Relaxed structures from a DFT study of interstitial Li at the threading screw (c-type) dislocation in GaN (P63mc)

They can include metastable forms and reference structures, such as a clean host or a free molecule. Learned potentials proposed many of the starting structures, and made any amorphous part.

The defect in the dipole's cell (Ga336LiN336, charge -2, net moment 0.3 μB), relaxed in r2SCAN:
673
Lattice="17.5781 -19.2567 2.5678 20.6375 19.2567 -2.5087 0 0 10.3674" pbc="T T T"
N 16.975 10.516 -1.358
N 15.391 13.272 -1.432
N 20.151 10.535 -1.251
N 23.316 10.564 -1.295
N 24.892 13.342 -1.283
N 18.568 13.281 -1.217
N 21.727 13.318 -1.166
N 20.125 16.073 -0.965
N 23.29 16.097 -0.992
Ga 13.752 8.684 -0.935
Ga 26.506 8.764 -0.854
Ga 15.35 11.432 -0.828
Ga 15.347 5.939 -0.666
Ga 24.921 5.993 -0.65
Ga 16.945 8.688 -0.696
Ga 23.329 8.729 -0.653
Ga 24.918 11.492 -0.717
Ga 20.141 8.704 -0.599
Ga 18.545 11.436 -0.636
Ga 21.732 11.466 -0.598
Ga 16.953 14.171 -0.618
Ga 18.547 5.954 -0.511
Ga 21.739 5.97 -0.503
Ga 20.13 14.203 -0.476
Ga 23.317 14.227 -0.508
Ga 16.961 3.208 -0.327
Ga 20.155 3.219 -0.274
Ga 23.34 3.238 -0.334
Ga 18.519 16.944 -0.274
N 4.234 3.237 -0.248
Ga 21.7 16.965 -0.233
Ga 12.197 0.466 0.027
Ga 15.389 0.468 -0.003
Ga 18.578 0.47 0.007
Ga 21.755 0.48 0.012
Ga 24.911 0.509 -0.023
N 7.481 3.225 0.054
N 9.256 0.386 0.237
Ga 2.618 2.287 0.237
N 32.859 3.265 0.163
Ga 17.014 -2.278 0.33
Ga 23.391 -2.266 0.367
Ga 5.815 2.285 0.354
Ga 34.467 2.263 0.428
Ga 13.829 -2.274 0.493
N 9.044 5.938 0.493
Ga 26.569 -2.251 0.57
N 31.241 5.989 0.551
Ga 31.272 2.214 0.678
N 10.615 8.68 0.678
Ga 24.981 -5.028 0.759
N 8.944 -3.131 0.788
N 10.731 3.208 0.797
N 29.613 3.226 0.764
N 29.658 8.75 0.781
N 7.427 -5.904 0.937
Ga 12.245 -5.005 0.927
Ga 10.633 -2.231 0.949
Ga 9.043 2.383 0.862
Ga 7.386 5.024 0.868
Ga 32.884 5.052 0.945
N 12.222 5.93 0.96
N 28.072 5.982 0.998
N 13.794 8.673 1.02
Ga 28.145 -5.043 1.139
N 31.412 -3.204 1.066
Ga 8.979 7.764 1.138
N 26.485 8.744 1.101
N 15.396 11.404 1.124
Ga 10.651 -7.745 1.172
N 24.899 11.503 1.237
N 5.808 -3.154 1.322
N 15.377 5.906 1.29
N 24.915 5.953 1.306
N 16.971 8.665 1.258
N 23.32 8.717 1.301
N 18.572 11.42 1.316
N 17.016 14.129 1.333
Ga 29.742 -7.808 1.415
Ga 9.062 -4.967 1.38
N 34.565 -3.223 1.448
Ga 29.722 -2.291 1.412
N 13.806 3.128 1.435
N 26.527 3.163 1.376
Ga 10.579 5.015 1.381
Ga 29.724 5.033 1.405
N 18.561 5.92 1.444
N 20.15 8.686 1.354
N 21.732 11.471 1.356
N 23.31 14.255 1.446
Ga 7.473 -7.748 1.523
N 21.742 5.937 1.451
Ga 12.163 7.77 1.521
N 20.147 14.222 1.479
Ga 31.335 -5.058 1.635
N 16.982 3.157 1.63
N 23.35 3.178 1.623
Ga 28.117 7.819 1.593
Ga 13.757 10.512 1.62
N 7.157 -0.365 1.669
N 28.242 0.335 1.652
N 20.166 3.172 1.681
Ga 26.523 10.577 1.74
N 18.557 16.975 1.685
N 21.715 17.002 1.721
Ga 5.872 -5.018 1.796
N 32.951 -0.451 1.843
N 1.02 -0.409 1.85
N 4.156 -0.386 1.808
Ga 15.35 7.767 1.826
Ga 15.374 13.224 1.796
Ga 7.393 -2.245 1.896
N 36.081 -0.422 1.894
N 24.979 0.406 1.94
Ga 28.186 2.283 1.876
Ga 13.753 5.017 1.861
Ga 26.545 5.046 1.853
Ga 24.938 7.808 1.872
Ga 16.956 10.504 1.872
Ga 23.339 10.556 1.936
Ga 24.928 13.324 1.945
N 29.507 -0.382 1.974
N 12.251 0.28 1.984
N 15.418 0.391 1.953
N 18.596 0.415 1.963
N 21.782 0.422 1.969
Ga 18.552 7.776 1.992
Ga 21.749 7.792 2.008
Ga 20.154 10.522 1.983
Ga 18.571 13.233 2.02
Ga 32.947 -2.366 2.067
Ga 12.232 2.214 2.055
Ga 16.956 5.032 2.093
Ga 23.352 5.052 2.098
Ga 21.74 13.295 2.064
Ga 4.243 -2.274 2.19
N 2.604 2.353 2.194
Ga 20.156 5.043 2.165
Ga 23.319 16.06 2.236
N 15.394 -16.021 2.331
N 18.599 -16.022 2.261
N 17.022 -2.335 2.285
N 20.212 -2.326 2.26
N 23.409 -2.329 2.326
Ga 8.802 0.348 2.313
Ga 15.387 2.285 2.317
Ga 24.968 2.307 2.287
N 5.79 2.381 2.304
Ga 20.135 16.032 2.263
N 13.841 -2.36 2.444
Ga 18.575 2.297 2.398
Ga 21.769 2.305 2.398
N 34.438 2.34 2.394
N 16.996 -13.283 2.528
N 20.202 -13.286 2.52
N 18.617 -5.066 2.49
N 21.809 -5.067 2.527
N 26.629 -2.378 2.548
N 18.605 -10.546 2.62
N 17.016 -7.802 2.647
N 20.211 -7.807 2.62
N 15.423 -5.073 2.599
Ga 31.35 0.38 2.597
Ga 2.592 0.463 2.591
Ga 5.71 0.477 2.587
N 13.805 -13.257 2.715
N 23.413 -13.299 2.689
N 21.808 -10.553 2.685
N 15.411 -10.531 2.716
N 23.406 -7.814 2.746
N 24.998 -5.074 2.715
Ga 17.011 -0.451 2.705
Ga 26.574 -0.457 2.707
Ga 20.192 -0.445 2.702
Ga 23.38 -0.437 2.721
Ga 34.497 0.437 2.656
Ga 37.649 0.451 2.659
Ga 17.004 -16.974 2.812
N 13.817 -7.8 2.822
Ga 13.848 -0.458 2.762
N 8.952 2.27 2.819
N 31.236 2.274 2.783
N 7.413 5.056 2.821
N 25.004 -10.573 2.906
N 12.234 -5.08 2.879
N 10.678 -2.417 2.908
N 32.838 5.076 2.889
N 12.205 -10.515 2.955
N 26.584 -7.847 3.011
Ga 18.621 -3.197 2.982
Ga 21.804 -3.193 3.007
Ga 4.188 3.21 2.98
Ga 18.598 -14.222 3.075
N 10.611 -7.755 3.129
N 28.162 -5.169 3.09
Ga 15.448 -3.203 3.078
Ga 10.716 -0.529 3.114
N 9.025 7.757 3.096
Ga 15.413 -14.224 3.165
Ga 21.782 -14.226 3.151
Ga 20.195 -11.469 3.249
Ga 17.032 -5.952 3.217
Ga 20.208 -5.952 3.184
Ga 24.988 -3.186 3.161
Ga 17.014 -11.467 3.261
Ga 18.613 -8.71 3.268
Ga 21.791 -8.714 3.322
Ga 23.382 -5.955 3.298
N 9.009 -4.981 3.341
N 29.838 -2.702 3.318
Ga 7.367 3.176 3.268
Ga 32.826 3.178 3.317
N 10.625 4.97 3.342
Ga 23.374 -11.481 3.4
Ga 13.834 -11.445 3.433
Ga 15.434 -8.703 3.368
N 29.783 -7.839 3.37
Ga 13.856 -5.96 3.404
Ga 12.303 -3.229 3.379
N 29.655 5.008 3.363
Ga 24.96 -8.739 3.526
N 7.433 -7.741 3.48
N 12.205 7.742 3.479
N 28.075 7.803 3.545
Ga 12.241 -8.686 3.604
Ga 26.526 -6.008 3.579
N 31.415 -5.145 3.581
Ga 28.116 -3.35 3.637
N 13.793 10.51 3.576
Ga 10.653 -11.448 3.735
Ga 10.655 -5.918 3.749
Ga 8.975 5.917 3.718
N 26.489 10.574 3.694
N 15.384 13.277 3.75
Ga 28.145 -8.739 3.845
N 5.843 -4.972 3.753
N 28.015 2.234 3.842
N 13.8 4.979 3.818
N 26.48 5.032 3.807
Ga 31.287 5.958 3.783
N 15.382 7.752 3.782
N 24.905 7.799 3.825
N 16.973 10.518 3.826
Ga 9.064 -8.678 3.935
N 7.424 -2.166 3.855
Ga 29.558 -0.931 3.899
N 18.562 7.769 3.944
Ga 10.571 8.684 3.906
N 20.149 10.537 3.935
N 23.319 10.559 3.889
N 24.894 13.334 3.9
Ga 29.743 -6.004 3.987
Ga 9.078 -3.154 3.993
N 33.076 -2.501 3.988
N 12.245 2.175 3.999
Ga 10.565 3.135 3.993
Ga 29.709 3.161 4.019
N 16.975 5.006 4.048
N 21.736 7.786 3.961
Ga 29.702 8.735 4.008
N 18.557 13.29 3.974
N 21.725 13.318 4.018
N 4.25 -2.229 4.146
N 20.151 5.022 4.118
N 23.321 5.034 4.051
Ga 7.477 -5.918 4.164
N 24.899 2.277 4.239
Ga 12.155 5.922 4.187
Ga 28.121 5.968 4.209
Ga 13.751 8.684 4.249
N 20.112 16.078 4.218
N 23.285 16.096 4.192
Ga 31.367 -3.333 4.306
N 15.391 2.245 4.271
Ga 26.524 8.735 4.325
N 31.323 -0.362 4.355
N 18.57 2.263 4.352
N 21.744 2.273 4.352
Ga 15.347 11.436 4.354
Ga 5.891 -3.168 4.548
N 2.634 0.503 4.544
N 5.839 0.536 4.52
Ga 15.348 5.939 4.517
Ga 24.939 5.979 4.533
Ga 16.945 8.689 4.488
Ga 23.337 8.723 4.53
Ga 24.924 11.482 4.465
N 34.496 0.477 4.605
N 37.667 0.493 4.616
Ga 26.541 3.239 4.6
Ga 20.143 8.705 4.585
Ga 18.541 11.441 4.551
Ga 21.734 11.465 4.586
Ga 16.934 14.182 4.581
Ga 34.591 -3.355 4.706
N 13.78 -0.506 4.718
N 16.983 -0.489 4.659
N 20.165 -0.483 4.656
N 23.318 -0.483 4.674
N 26.385 -0.506 4.666
Ga 13.747 3.194 4.658
Ga 18.549 5.954 4.673
Ga 21.745 5.969 4.68
Ga 20.125 14.207 4.708
Ga 23.317 14.225 4.675
N 16.991 -16.915 4.772
Ga 23.347 3.236 4.848
N 18.604 -3.224 4.937
Ga 33.076 -0.77 4.889
Ga 7.498 -0.401 4.908
Ga 28.017 0.479 4.852
N 4.231 3.239 4.937
Ga 16.962 3.208 4.856
Ga 20.157 3.219 4.909
Ga 18.5 16.949 4.909
N 18.594 -14.174 5.03
N 15.397 -3.226 5.034
N 21.805 -3.226 4.964
Ga 4.247 -0.446 5.042
Ga 21.692 16.965 4.952
N 15.397 -14.181 5.121
N 21.79 -14.169 5.105
N 20.212 -5.965 5.138
N 25.008 -3.235 5.123
Ga 1.046 -0.461 5.08
Ga 36.084 -0.479 5.128
N 10.459 -0.403 5.095
N 17.001 -11.439 5.215
N 20.201 -11.44 5.202
N 18.608 -8.702 5.221
N 17.008 -5.96 5.17
Ga 12.197 0.465 5.211
Ga 15.388 0.468 5.181
Ga 18.576 0.47 5.191
Ga 21.748 0.481 5.197
Ga 24.892 0.508 5.167
N 7.48 3.227 5.238
N 15.405 -8.693 5.321
N 21.809 -8.71 5.276
N 23.413 -5.974 5.255
N 12.167 -3.196 5.342
N 32.785 3.345 5.293
N 23.401 -11.457 5.354
N 13.802 -11.43 5.385
N 13.798 -5.95 5.36
N 9.255 0.386 5.421
Ga 2.613 2.289 5.421
Ga 18.584 -16.052 5.491
N 25.005 -8.734 5.482
N 26.602 -5.99 5.539
Ga 17.013 -2.279 5.514
Ga 20.201 -2.277 5.488
Ga 5.814 2.287 5.538
Ga 15.395 -16.064 5.57
N 12.2 -8.684 5.56
N 28.213 -3.23 5.604
Ga 23.386 -2.267 5.553
Ga 34.377 2.295 5.611
Ga 20.184 -13.298 5.749
N 10.607 -11.448 5.693
N 10.59 -5.92 5.708
Ga 18.615 -5.03 5.721
Ga 13.828 -2.276 5.677
N 9.045 5.944 5.677
N 31.219 6.029 5.741
Ga 17.002 -13.301 5.758
N 28.193 -8.747 5.803
Ga 15.43 -5.029 5.829
Ga 21.799 -5.031 5.757
Ga 26.558 -2.25 5.756
Ga 13.825 -13.294 5.933
Ga 23.369 -13.309 5.917
Ga 15.423 -10.535 5.944
Ga 18.603 -10.543 5.851
Ga 21.788 -10.548 5.915
N 9.02 -8.683 5.89
Ga 17.021 -7.783 5.877
Ga 20.204 -7.787 5.851
N 29.784 -5.984 5.946
Ga 24.976 -5.029 5.946
N 10.618 8.693 5.863
Ga 23.387 -7.794 5.976
N 8.943 -3.135 5.972
Ga 31.033 0.39 6.048
Ga 9.042 2.384 6.046
N 10.731 3.211 5.981
N 29.492 3.379 5.961
N 29.647 8.769 5.964
Ga 24.972 -10.567 6.136
Ga 13.834 -7.776 6.052
N 7.427 -5.913 6.12
Ga 12.244 -5.009 6.111
Ga 10.631 -2.234 6.133
Ga 7.387 5.027 6.051
Ga 32.891 5.115 6.111
N 12.222 5.935 6.143
Ga 12.237 -10.528 6.181
Ga 26.561 -7.807 6.245
N 31.348 -3.2 6.247
N 28.012 6.047 6.157
N 13.794 8.684 6.204
Ga 28.139 -5.039 6.332
Ga 31.222 2.624 6.341
Ga 8.983 7.771 6.322
N 26.464 8.769 6.277
N 15.393 11.429 6.308
Ga 10.65 -7.754 6.355
N 16.968 8.676 6.442
N 24.889 11.513 6.419
N 5.806 -3.157 6.506
N 15.376 5.911 6.474
N 24.898 5.965 6.487
N 20.142 8.697 6.538
N 23.311 8.725 6.483
N 18.558 11.449 6.502
N 21.725 11.478 6.539
N 16.982 14.206 6.53
Ga 29.738 -7.811 6.599
Ga 9.061 -4.972 6.564
N 13.806 3.13 6.619
N 26.493 3.188 6.554
Ga 10.58 5.018 6.564
Ga 29.656 5.157 6.609
N 18.558 5.925 6.627
N 21.734 5.944 6.634
N 23.304 14.258 6.629
Ga 7.476 -7.757 6.706
N 34.52 -3.207 6.661
Ga 29.686 -2.297 6.671
Ga 12.164 7.777 6.705
N 20.139 14.231 6.661
Ga 31.325 -5.057 6.805
N 28.208 0.373 6.808
N 16.981 3.16 6.813
N 23.34 3.183 6.805
Ga 28.091 7.86 6.777
Ga 13.758 10.525 6.804
N 7.154 -0.367 6.852
N 32.824 -0.43 6.864
N 20.163 3.175 6.864
Ga 26.513 10.593 6.923
N 18.557 16.992 6.859
N 21.71 17.003 6.906
Ga 5.872 -5.023 6.979
N 1.003 -0.407 7.035
N 4.15 -0.387 6.992
Ga 13.753 5.02 7.044
Ga 26.528 5.069 7.039
Ga 15.349 7.772 7.01
Ga 15.366 13.25 6.985
Ga 7.391 -2.247 7.08
N 36.037 -0.411 7.084
N 29.497 -0.338 7.054
N 15.418 0.392 7.137
N 18.597 0.416 7.147
N 24.984 0.418 7.129
Ga 28.153 2.332 7.075
Ga 24.929 7.818 7.055
Ga 16.951 10.516 7.056
Ga 23.332 10.562 7.119
Ga 24.923 13.33 7.129
N 12.251 0.282 7.168
N 21.783 0.424 7.154
Ga 12.231 2.216 7.238
Ga 18.548 7.782 7.175
Ga 21.742 7.799 7.191
Ga 20.143 10.537 7.165
Ga 18.546 13.273 7.2
Ga 21.731 13.3 7.247
Ga 32.877 -2.298 7.259
Ga 16.954 5.035 7.277
Ga 20.152 5.046 7.348
Ga 23.344 5.058 7.281
N 18.587 -16.023 7.447
Ga 4.24 -2.275 7.374
N 20.216 -2.325 7.444
N 2.598 2.352 7.377
Ga 20.123 16.038 7.446
Ga 23.315 16.062 7.419
N 15.359 -16.03 7.531
N 17.023 -2.333 7.469
N 23.419 -2.324 7.511
Ga 8.8 0.347 7.496
Ga 15.386 2.287 7.501
Ga 24.957 2.319 7.473
N 5.788 2.38 7.487
N 13.841 -2.358 7.628
Ga 18.573 2.298 7.581
Ga 21.765 2.307 7.582
N 34.372 2.36 7.579
N 16.993 -13.284 7.713
N 20.201 -13.286 7.704
N 18.62 -5.065 7.674
N 21.816 -5.064 7.711
N 26.655 -2.342 7.736
N 18.606 -10.545 7.804
N 17.019 -7.799 7.829
N 20.214 -7.806 7.804
N 15.425 -5.071 7.782
Ga 34.411 0.425 7.813
Ga 2.583 0.462 7.774
Ga 5.706 0.475 7.771
Ga 37.625 0.452 7.847
N 23.415 -13.294 7.874
N 13.811 -13.23 7.885
N 15.415 -10.523 7.896
N 21.81 -10.549 7.869
N 23.412 -7.806 7.93
N 25.013 -5.057 7.901
Ga 13.848 -0.456 7.946
Ga 17.012 -0.45 7.888
Ga 20.193 -0.444 7.886
Ga 23.386 -0.432 7.905
Ga 26.594 -0.431 7.903
Ga 16.984 -16.973 7.998
N 13.818 -7.795 8.005
N 8.951 2.27 8.002
N 7.414 5.057 8.005
N 25.011 -10.559 8.092
N 12.204 -10.503 8.137
N 12.234 -5.077 8.063
N 10.678 -2.416 8.092
N 32.879 5.21 8.066
N 26.603 -7.808 8.2
Ga 18.624 -3.195 8.165
Ga 21.812 -3.189 8.191
N 31.175 2.778 8.227
Ga 4.185 3.209 8.163
Ga 15.404 -14.219 8.347
Ga 18.595 -14.222 8.259
Ga 21.783 -14.223 8.335
N 10.61 -7.748 8.311
N 28.21 -5.058 8.292
Ga 15.449 -3.201 8.262
Ga 25.014 -3.17 8.344
Ga 10.716 -0.527 8.297
Li 31.823 1.012 8.263
N 9.027 7.759 8.28
Ga 17.013 -11.465 8.444
Ga 20.197 -11.467 8.432
Ga 17.034 -5.949 8.4
Ga 20.213 -5.95 8.367
Ga 15.438 -8.697 8.549
Ga 18.615 -8.709 8.452
Ga 21.797 -8.71 8.506
Ga 23.395 -5.946 8.482
N 9.008 -4.978 8.524
Ga 7.366 3.176 8.451
N 10.625 4.97 8.525
Ga 23.379 -11.473 8.584
Ga 13.839 -11.425 8.614
N 29.787 -7.811 8.556
Ga 13.857 -5.956 8.587
Ga 12.304 -3.226 8.562
N 29.945 -2.414 8.627
Ga 32.887 3.37 8.595
N 29.578 5.186 8.557
Ga 24.974 -8.718 8.709
N 7.427 -7.733 8.663
N 12.206 7.743 8.662
N 28.046 7.865 8.732
Ga 12.242 -8.675 8.788
Ga 26.566 -5.954 8.759
N 31.419 -5.088 8.759
Ga 28.22 -3.21 8.849
N 13.795 10.51 8.759
Ga 10.648 -11.415 8.924
Ga 10.655 -5.913 8.932
N 5.839 -4.969 8.937
Ga 8.975 5.917 8.901
N 26.479 10.597 8.878
Ga 28.152 -8.723 9.03
N 7.423 -2.166 9.038
N 27.991 2.309 9.014
N 13.8 4.98 9.001
N 26.46 5.066 8.996
Ga 31.278 6.004 8.959
N 15.382 7.752 8.965
N 24.895 7.814 9.01
Ga 9.06 -8.664 9.119
Ga 29.895 -0.499 9.08
N 18.561 7.768 9.128
N 21.733 7.787 9.144
Ga 10.572 8.685 9.09
Ga 29.757 -5.973 9.172
Ga 9.078 -3.152 9.176
N 33.005 -2.251 9.213
N 12.246 2.176 9.181
Ga 10.565 3.136 9.177
Ga 29.63 3.346 9.184
N 16.974 5.005 9.231
N 23.311 5.037 9.234
Ga 29.696 8.757 9.192
Ga 7.474 -5.912 9.348
N 4.248 -2.229 9.329
N 20.148 5.021 9.301
N 24.89 2.284 9.426
Ga 12.155 5.922 9.371
Ga 28.076 6.045 9.411
Ga 31.402 -3.287 9.503
N 15.391 2.245 9.454
N 18.569 2.263 9.535
N 21.741 2.273 9.536
Ga 5.89 -3.166 9.731
N 2.635 0.502 9.726
N 5.839 0.535 9.703
N 16.985 -0.487 9.843
N 20.17 -0.481 9.84
N 34.495 0.489 9.789
N 37.668 0.494 9.799
Ga 13.747 3.194 9.841
Ga 26.522 3.26 9.781
Ga 34.527 -3.237 9.867
N 13.78 -0.504 9.901
N 23.331 -0.48 9.857
N 26.43 -0.487 9.864
N 16.976 -16.914 9.955
Ga 28.078 0.49 10.036
N 31.33 0.484 9.989
N 18.607 -3.221 10.12
N 21.81 -3.224 10.147
Ga 7.499 -0.4 10.091
N 18.595 -14.175 10.213
N 15.399 -3.223 10.217
Ga 32.891 -0.495 10.247
Ga 4.247 -0.446 10.225
N 15.396 -14.173 10.303
N 21.79 -14.169 10.288
N 20.214 -5.963 10.321
N 25.017 -3.228 10.304
Ga 1.044 -0.461 10.261
Ga 36.072 -0.476 10.298
N 10.46 -0.401 10.278
N 17.004 -11.436 10.398
N 20.203 -11.44 10.385
N 18.61 -8.7 10.405
N 17.012 -5.954 10.353
N 23.417 -5.971 10.438
N 23.403 -11.456 10.537
N 15.413 -8.677 10.503
N 21.812 -8.709 10.459
N 13.8 -5.943 10.543
N 12.168 -3.192 10.525
N 13.82 -11.384 10.567
Ga 15.377 -16.065 10.738
Ga 18.578 -16.053 10.673
N 12.202 -8.668 10.743
N 25.009 -8.731 10.664
N 26.611 -5.982 10.715
Ga 20.204 -2.276 10.671
N 28.238 -3.214 10.792
Ga 17.006 -13.301 10.94
Ga 20.185 -13.299 10.932
N 10.606 -11.402 10.879
N 10.591 -5.912 10.891
Ga 18.618 -5.027 10.904
Ga 21.802 -5.029 10.939
Ga 18.607 -10.541 11.034
N 28.198 -8.742 10.987
Ga 20.206 -7.786 11.034
Ga 15.432 -5.025 11.013
Ga 23.369 -13.309 11.1
Ga 13.863 -13.231 11.127
Ga 15.439 -10.513 11.131
Ga 21.789 -10.547 11.098
N 9.017 -8.663 11.075
Ga 17.027 -7.774 11.061
N 29.799 -5.977 11.129
Ga 13.839 -7.768 11.236
Ga 23.389 -7.793 11.159
Ga 24.973 -10.566 11.318
Ga 12.243 -10.508 11.367
Ga 26.563 -7.805 11.424
